Relaxed structures from a DFT study of interstitial N in Al2O3 (R-3c)

They can include metastable forms, forms that only their symmetry keeps from distorting, and reference structures, such as a clean host or a free molecule. Many lattices were held, and may come from another functional. Learned potentials proposed many of the starting structures, and made any amorphous part.

A supercell with the defect (32 Al, 1 N and 48 O atoms, net moment 1 μB), relaxed in r2SCAN:
81
Lattice="4.7596 8.2438 0 9.5191 0 0 4.7596 -2.7479 -8.6642" pbc="T T T"
Al 9.498 -0.111 -8.414
Al 14.281 0.011 -8.436
Al 11.911 4.099 -8.421
Al 16.649 4.121 -8.375
O 5.667 -1.39 -7.605
O 10.442 -1.405 -7.565
O 7.854 -0.147 -7.567
O 12.637 -0.111 -7.584
O 15.019 1.491 -7.59
O 8.091 2.716 -7.591
O 12.841 2.743 -7.556
O 10.252 3.957 -7.575
O 15.007 4.006 -7.57
O 12.614 5.589 -7.58
O 10.265 1.376 -7.513
O 17.366 5.628 -7.546
Al 9.514 5.484 -6.756
Al 7.143 1.361 -6.749
Al 11.93 1.357 -6.718
Al 14.265 5.484 -6.718
Al 7.125 -1.38 -6.268
Al 11.897 -1.377 -6.25
Al 14.28 2.752 -6.254
Al 9.518 2.758 -6.209
O 4.028 -1.481 -5.417
O 8.781 -1.488 -5.431
O 6.395 0.117 -5.434
O 11.187 0.123 -5.419
O 8.592 1.383 -5.427
O 13.362 1.381 -5.411
O 6.413 2.646 -5.418
O 11.177 2.642 -5.409
O 8.776 4.24 -5.416
O 13.551 4.236 -5.406
O 10.96 5.495 -5.434
O 15.726 5.498 -5.404
Al 4.751 0.007 -4.581
Al 9.518 0.003 -4.623
Al 7.121 4.139 -4.561
Al 11.896 4.138 -4.571
Al 7.126 1.399 -4.113
Al 11.905 1.391 -4.089
Al 9.502 5.505 -4.11
Al 14.271 5.527 -4.066
O 8.048 0.029 -3.323
O 5.479 1.274 -3.264
O 10.244 1.327 -3.274
O 7.862 2.882 -3.258
O 10.438 4.15 -3.258
O 7.86 5.393 -3.255
O 12.581 5.411 -3.288
O 10.212 6.998 -3.272
O 15.045 7.058 -3.329
O 3.293 0.012 -3.249
O 12.63 2.877 -3.244
O 5.668 4.145 -3.219
Al 11.826 6.939 -2.464
Al 4.762 2.738 -2.392
Al 9.525 2.812 -2.411
Al 7.129 6.869 -2.406
Al 9.547 0.148 -2.017
Al 4.724 0.002 -1.932
Al 7.161 4.103 -1.92
Al 11.928 4.133 -1.911
O 13.878 6.139 -1.461
O 1.639 -0.127 -1.104
O 6.349 -0.073 -1.096
O 4.013 1.434 -1.073
O 8.787 1.565 -1.108
O 6.225 2.727 -1.081
O 10.987 2.755 -1.088
O 8.821 4.033 -1.093
O 11.202 5.634 -1.088
O 8.603 6.87 -1.084
O 4.03 3.854 -1.022
O 6.534 5.529 -0.998
N 13.245 7.222 -1.024
Al 2.36 1.355 -0.247
Al 7.148 1.373 -0.246
Al 9.533 5.507 -0.245
Al 4.895 5.239 -0.095

A supercell with the defect (32 Al, 1 N and 48 O atoms, net moment 1 μB), relaxed in HSE06:
81
Lattice="4.7596 8.2438 0 9.5191 0 0 4.7596 -2.7479 -8.6642" pbc="T T T"
Al 9.498 -0.115 -8.414
Al 14.281 0.012 -8.435
Al 11.912 4.098 -8.419
Al 16.65 4.121 -8.376
O 5.667 -1.39 -7.605
O 10.442 -1.407 -7.567
O 7.854 -0.147 -7.567
O 12.637 -0.111 -7.584
O 15.02 1.491 -7.59
O 8.093 2.716 -7.59
O 12.842 2.742 -7.556
O 10.254 3.956 -7.573
O 15.009 4.006 -7.57
O 12.614 5.589 -7.58
O 10.266 1.372 -7.512
O 17.367 5.628 -7.548
Al 7.144 1.361 -6.751
Al 9.515 5.483 -6.757
Al 11.931 1.356 -6.719
Al 14.265 5.483 -6.719
Al 7.125 -1.379 -6.267
Al 11.897 -1.377 -6.25
Al 14.28 2.752 -6.253
Al 9.518 2.759 -6.207
O 4.028 -1.482 -5.418
O 8.78 -1.489 -5.431
O 6.395 0.117 -5.435
O 11.187 0.122 -5.417
O 8.592 1.383 -5.427
O 13.361 1.381 -5.411
O 6.413 2.647 -5.417
O 11.177 2.642 -5.408
O 8.776 4.241 -5.416
O 13.552 4.237 -5.406
O 10.96 5.495 -5.434
O 15.725 5.499 -5.404
Al 4.75 0.007 -4.582
Al 9.517 0.002 -4.624
Al 7.12 4.14 -4.562
Al 11.896 4.139 -4.572
Al 7.125 1.4 -4.113
Al 11.905 1.392 -4.087
Al 9.5 5.505 -4.111
Al 14.271 5.527 -4.064
O 8.046 0.031 -3.324
O 5.478 1.274 -3.265
O 10.243 1.328 -3.274
O 7.862 2.884 -3.258
O 10.439 4.152 -3.259
O 7.859 5.394 -3.255
O 12.582 5.412 -3.286
O 10.209 6.998 -3.274
O 15.04 7.058 -3.324
O 3.292 0.012 -3.249
O 12.63 2.878 -3.244
O 5.668 4.145 -3.22
Al 11.821 6.942 -2.469
Al 4.762 2.738 -2.394
Al 9.526 2.814 -2.412
Al 7.127 6.869 -2.406
Al 9.546 0.152 -2.017
Al 4.723 0.003 -1.93
Al 7.163 4.103 -1.919
Al 11.929 4.134 -1.91
O 13.874 6.145 -1.443
O 1.639 -0.126 -1.104
O 6.35 -0.074 -1.1
O 4.012 1.434 -1.073
O 8.787 1.566 -1.108
O 6.225 2.726 -1.082
O 10.987 2.755 -1.088
O 8.823 4.034 -1.093
O 11.202 5.635 -1.089
O 8.603 6.87 -1.084
O 4.032 3.853 -1.023
O 6.536 5.528 -0.998
N 13.249 7.216 -1.028
Al 2.359 1.354 -0.249
Al 7.148 1.371 -0.249
Al 9.533 5.508 -0.246
Al 4.903 5.231 -0.094

A supercell with the defect (32 Al, 1 N and 48 O atoms, net moment 1 μB), relaxed in PBEsol:
81
Lattice="4.7596 8.2438 0 9.5191 0 0 4.7596 -2.7479 -8.6642" pbc="T T T"
Al 9.5 -0.112 -8.41
Al 14.281 0.011 -8.433
Al 11.91 4.103 -8.418
Al 16.653 4.119 -8.377
O 5.668 -1.39 -7.605
O 10.446 -1.407 -7.564
O 7.853 -0.147 -7.566
O 12.637 -0.112 -7.584
O 15.018 1.493 -7.59
O 8.092 2.716 -7.591
O 12.841 2.744 -7.557
O 10.25 3.956 -7.576
O 15.007 4.006 -7.569
O 12.614 5.592 -7.579
O 10.261 1.373 -7.506
O 17.367 5.627 -7.549
Al 7.142 1.361 -6.751
Al 9.514 5.483 -6.759
Al 11.931 1.359 -6.721
Al 14.266 5.483 -6.718
Al 7.124 -1.38 -6.264
Al 14.281 2.753 -6.251
Al 11.897 -1.376 -6.247
Al 9.519 2.758 -6.205
O 4.03 -1.483 -5.418
O 8.782 -1.489 -5.43
O 6.395 0.118 -5.434
O 11.19 0.126 -5.418
O 8.589 1.384 -5.427
O 13.362 1.382 -5.41
O 6.414 2.646 -5.418
O 11.18 2.642 -5.41
O 8.776 4.242 -5.416
O 13.553 4.238 -5.404
O 10.958 5.493 -5.435
O 15.725 5.499 -5.403
Al 4.751 0.007 -4.583
Al 9.519 0.006 -4.627
Al 7.12 4.14 -4.563
Al 11.897 4.138 -4.574
Al 7.125 1.399 -4.112
Al 11.906 1.391 -4.087
Al 9.502 5.504 -4.108
Al 14.271 5.53 -4.059
O 8.051 0.03 -3.328
O 5.479 1.272 -3.262
O 10.242 1.329 -3.278
O 7.861 2.883 -3.258
O 10.44 4.151 -3.258
O 7.859 5.391 -3.253
O 12.576 5.413 -3.289
O 10.211 6.999 -3.271
O 15.049 7.065 -3.332
O 3.294 0.012 -3.249
O 12.63 2.88 -3.244
O 5.668 4.145 -3.217
Al 11.83 6.944 -2.464
Al 4.76 2.737 -2.392
Al 9.524 2.811 -2.414
Al 7.129 6.869 -2.407
Al 9.546 0.146 -2.017
Al 4.726 0.001 -1.932
Al 7.159 4.102 -1.918
Al 11.926 4.135 -1.909
O 13.887 6.124 -1.483
O 1.638 -0.128 -1.103
O 6.353 -0.076 -1.092
O 4.014 1.435 -1.073
O 8.786 1.563 -1.109
O 6.222 2.728 -1.078
O 10.984 2.754 -1.088
O 8.819 4.032 -1.092
O 11.2 5.635 -1.088
O 8.601 6.871 -1.084
O 4.025 3.852 -1.018
O 6.532 5.533 -0.996
N 13.247 7.205 -1.036
Al 2.359 1.356 -0.25
Al 7.149 1.37 -0.246
Al 9.532 5.508 -0.246
Al 4.891 5.24 -0.092

A supercell with the defect (32 Al, 1 N and 48 O atoms, net moment 1 μB), relaxed in RPBE:
81
Lattice="4.7596 8.2438 0 9.5191 0 0 4.7596 -2.7479 -8.6642" pbc="T T T"
Al 9.499 -0.11 -8.41
Al 14.281 0.013 -8.433
Al 11.91 4.103 -8.418
Al 16.652 4.121 -8.373
O 5.663 -1.389 -7.605
O 10.441 -1.406 -7.565
O 7.854 -0.144 -7.565
O 12.639 -0.107 -7.584
O 15.021 1.489 -7.59
O 8.087 2.717 -7.59
O 12.837 2.745 -7.557
O 10.251 3.962 -7.578
O 15.009 4.009 -7.57
O 12.616 5.588 -7.579
O 10.261 1.375 -7.511
O 17.367 5.626 -7.545
Al 9.514 5.483 -6.759
Al 7.142 1.361 -6.749
Al 11.93 1.36 -6.722
Al 14.266 5.483 -6.719
Al 7.124 -1.38 -6.264
Al 14.281 2.752 -6.251
Al 11.897 -1.376 -6.246
Al 9.518 2.757 -6.207
O 4.028 -1.479 -5.417
O 8.779 -1.485 -5.43
O 6.394 0.113 -5.432
O 11.187 0.123 -5.42
O 8.593 1.382 -5.424
O 13.366 1.382 -5.41
O 6.412 2.648 -5.417
O 11.177 2.645 -5.412
O 8.773 4.237 -5.417
O 13.551 4.233 -5.405
O 10.961 5.492 -5.437
O 15.728 5.498 -5.404
Al 4.751 0.006 -4.582
Al 9.52 0.004 -4.625
Al 7.12 4.138 -4.563
Al 11.896 4.137 -4.577
Al 7.126 1.396 -4.109
Al 11.907 1.39 -4.087
Al 9.502 5.504 -4.109
Al 14.271 5.529 -4.061
O 8.049 0.024 -3.318
O 5.482 1.275 -3.261
O 10.244 1.332 -3.277
O 7.862 2.878 -3.258
O 10.435 4.15 -3.259
O 7.861 5.394 -3.253
O 12.573 5.413 -3.297
O 10.215 6.994 -3.269
O 15.056 7.061 -3.335
O 3.292 0.012 -3.25
O 12.632 2.874 -3.245
O 5.663 4.145 -3.217
Al 11.831 6.936 -2.459
Al 4.76 2.736 -2.392
Al 9.523 2.812 -2.413
Al 7.131 6.868 -2.407
Al 9.55 0.148 -2.013
Al 4.727 0 -1.932
Al 7.159 4.102 -1.918
Al 11.926 4.133 -1.912
O 13.87 6.126 -1.494
O 1.64 -0.124 -1.103
O 6.353 -0.074 -1.091
O 4.013 1.431 -1.073
O 8.784 1.565 -1.108
O 6.226 2.729 -1.079
O 10.988 2.754 -1.089
O 8.818 4.038 -1.092
O 11.202 5.632 -1.088
O 8.606 6.87 -1.084
O 4.021 3.853 -1.019
O 6.528 5.532 -0.998
N 13.259 7.223 -1.013
Al 2.36 1.357 -0.249
Al 7.149 1.372 -0.245
Al 9.534 5.509 -0.246
Al 4.885 5.245 -0.098
